Relaxed crystal structures

BaSrVO4 (P4/nmm), relaxed in r2SCAN+U:
{"group": "P4/nmm", "origin": 2, "cell": {"a": 3.976, "c": 12.661}, "sites": [["Ba", "2c", 0.25, 0.25, 0.8872], ["Sr", "2c", 0.25, 0.25, 0.6066], ["V", "2c", 0.25, 0.25, 0.2614], ["O", "4f", 0.75, 0.25, 0.2614], ["O", "2c", 0.25, 0.25, 0.1108], ["O", "2c", 0.25, 0.25, 0.4094]]}

BaCaVO4 (P4/nmm), relaxed in r2SCAN+U:
{"group": "P4/nmm", "origin": 2, "cell": {"a": 3.944, "c": 12.291}, "sites": [["Ba", "2c", 0.25, 0.25, 0.8844], ["Ca", "2c", 0.25, 0.25, 0.6055], ["V", "2c", 0.25, 0.25, 0.2724], ["O", "4f", 0.75, 0.25, 0.2724], ["O", "2c", 0.25, 0.25, 0.1147], ["O", "2c", 0.25, 0.25, 0.4216]]}

BaSrVO4 (Cc), relaxed in r2SCAN+U:
{"group": "Cc", "cell": {"a": 6.072, "b": 10.183, "c": 7.684, "beta": 93.1}, "sites": [["Ba", "4a", 0, 0.1821, 0], ["Sr", "4a", 0.0136, 0.5, 0.2509], ["V", "4a", 0.0249, 0.1564, 0.4994], ["O", "4a", 0.045, 0.2642, 0.6807], ["O", "4a", 0.0692, 0.2647, 0.3239], ["O", "4a", 0.2463, 0.0365, 0.4898], ["O", "4a", 0.2816, 0.4453, 0.0115]]}

BaSrVO4 (Cmcm), relaxed in r2SCAN+U:
{"group": "Cmcm", "cell": {"a": 5.622, "b": 12.684, "c": 5.622}, "sites": [["Ba", "4c", 0, 0.6043, 0.25], ["Sr", "4c", 0, 0.8849, 0.25], ["V", "4c", 0, 0.2481, 0.25], ["O", "8d", 0.25, 0.25, 0], ["O", "4c", 0, 0.3951, 0.25], ["O", "4c", 0, 0.0966, 0.25]]}
